Relaxed surfaces of CuAlHg2Te4 (I-42m)

Miller indices refer to the conventional cell with roughly a = 6.2 Å, c = 12.7 Å. A slab's termination, or an adsorbate's site, needn't be the most stable one. Unless it was free, the lattice is the bulk crystal's, which may come from another functional.

A (001) slab (2 Al, 2 Cu, 4 Hg and 8 Te atoms), relaxed in r2SCAN:
16
Lattice="6.2669 0 0 0 6.2669 0 0 0 26.9684" pbc="T T F"
Hg 0 3.133 8.497
Te 4.392 1.325 8.807
Te 1.875 4.942 8.807
Cu 0 0 10.197
Al 3.133 3.133 10.352
Te 1.454 1.595 11.726
Te 4.813 4.672 11.726
Hg 3.133 0 13.315
Hg 0 3.133 13.653
Te 4.587 1.539 15.242
Te 1.679 4.728 15.242
Al 0 0 16.616
Cu 3.133 3.133 16.772
Te 1.258 1.809 18.162
Te 5.009 4.458 18.162
Hg 3.133 0 18.471

A (001) slab (2 Al, 2 Cu, 4 Hg and 8 Te atoms), relaxed in r2SCAN with the first 8 atoms held:
16
Lattice="6.2669 0 0 0 6.2669 0 0 0 25.5561" pbc="T T F"
Hg 3.133 0 10.307
Hg 0 3.133 10.307
Te 4.678 1.589 12.072
Te 1.589 4.678 12.072
Al 0 0 13.484
Cu 3.133 3.133 13.484
Te 1.589 1.589 14.896
Te 4.678 4.678 14.896
Al 3.133 3.133 6.485
Cu 0 0 8.166
Te 1.698 1.698 8.512
Te 4.568 4.568 8.512
Hg 3.133 0 16.707
Hg 0 3.133 16.707
Te 5.284 0.983 18.411
Te 0.983 5.284 18.411

A (101) slab (6 Al, 6 Cu, 12 Hg and 24 Te atoms), relaxed in r2SCAN:
48
Lattice="6.2669 0 0 0 14.1696 0 0 0 31.122" pbc="T T F"
Te 1.028 5.057 7.598
Te 4.453 12.066 7.722
Cu 0.004 13.548 8.381
Te 1.905 0.759 9.042
Hg 3.007 4.023 8.971
Te 4.686 7.659 9.026
Hg 5.938 10.132 9.07
Al 0.047 5.771 9.89
Al 3.181 12.797 9.904
Te 4.84 3.733 10.885
Te 1.645 10.83 10.857
Hg 0.154 1.254 11.164
Hg 3.257 8.496 11.289
Te 1.65 6.266 11.96
Te 4.763 13.313 11.992
Cu 3.163 4.297 12.791
Cu 0.037 11.388 12.823
Te 1.559 2.364 13.447
Te 4.748 9.439 13.53
Hg 3.143 0.123 14.114
Hg 0.016 7.123 14.1
Te 4.682 4.902 14.806
Te 1.586 12.008 14.802
Al 0.019 2.923 15.543
Al 3.153 10.016 15.579
Te 4.719 0.931 16.32
Te 1.549 8.037 16.316
Hg 3.149 5.817 17.022
Hg 0.009 12.817 17.008
Te 1.615 3.5 17.592
Te 4.693 10.575 17.675
Cu 3.171 1.551 18.299
Cu 0.03 8.642 18.331
Te 1.629 13.796 19.13
Te 4.784 6.674 19.162
Hg 0.124 4.443 19.833
Hg 3.287 11.685 19.958
Te 1.707 9.206 20.237
Te 4.779 2.11 20.265
Al 0.048 0.142 21.218
Al 3.18 7.168 21.232
Hg 2.805 2.807 22.052
Te 1.553 5.28 22.096
Te 5.038 12.18 22.08
Hg 6.14 8.916 22.151
Cu 3.138 13.561 22.741
Te 1.32 0.873 23.4
Te 4.161 7.882 23.524

A (110) slab (3 Al, 3 Cu, 6 Hg and 12 Te atoms), relaxed in r2SCAN with the first 8 atoms held:
24
Lattice="7.7468 0 0 -2.6771 7.2695 0 0 0 25.3699" pbc="T T F"
Hg 3.873 0 11.593
Te 3.693 2.827 11.561
Hg -1.339 3.635 11.593
Te -1.519 6.462 11.624
Cu 0 0 13.809
Te 0.091 2.599 13.809
Al 2.535 3.635 13.809
Te 2.662 6.286 13.809
Te 3.529 2.941 6.918
Te -1.541 6.477 7.154
Hg 3.637 0.381 7.771
Hg 5.969 3.725 7.771
Cu 2.658 3.549 9.259
Te 0.178 2.651 9.385
Te 2.643 6.186 9.385
Al -2.669 7.264 9.363
Te -1.44 6.407 15.914
Te 3.738 2.795 15.999
Hg -1.257 3.558 16.158
Hg 1.297 7.219 16.158
Al 7.403 0.24 17.643
Cu 2.17 3.889 17.662
Te 0.07 2.654 18.483
Te 2.603 6.287 18.483

A (102) slab (5 Al, 5 Cu, 10 Hg and 20 Te atoms), relaxed in r2SCAN:
40
Lattice="6.2669 0 0 0 17.8494 0 0 0 23.4631" pbc="T T F"
Te 1.679 13.205 6.856
Te 1.695 4.25 7.082
Te 1.454 0.11 7.203
Te 1.37 9.055 7.196
Hg 2.736 6.761 7.821
Cu 2.723 11.119 7.792
Hg 2.787 15.531 7.757
Al 2.805 2.106 8.01
Hg 0.291 13.378 9.245
Te 4.788 11.094 9.282
Te 4.863 2.047 9.546
Hg 0.08 4.482 9.452
Al 0.075 8.973 9.464
Cu 0.194 17.8 9.473
Te 4.884 15.733 9.596
Te 4.787 6.813 9.687
Te 1.657 8.837 11.617
Hg 3.177 11.244 11.562
Cu 3.178 6.724 11.732
Al 3.324 15.649 11.732
Te 1.635 17.718 11.651
Te 1.657 4.611 11.846
Te 1.635 13.58 11.812
Hg 3.177 2.204 11.901
Te 4.787 6.636 13.776
Te 4.863 11.402 13.917
Te 4.884 15.566 13.867
Al 0.075 4.476 13.999
Hg 0.08 8.967 14.011
Cu 0.194 13.498 13.99
Hg 0.291 0.07 14.218
Te 4.788 2.355 14.181
Al 2.805 11.342 15.453
Hg 2.736 6.688 15.642
Cu 2.723 2.33 15.671
Hg 2.787 15.767 15.706
Te 1.37 4.394 16.267
Te 1.454 13.339 16.26
Te 1.695 9.199 16.381
Te 1.679 0.243 16.607
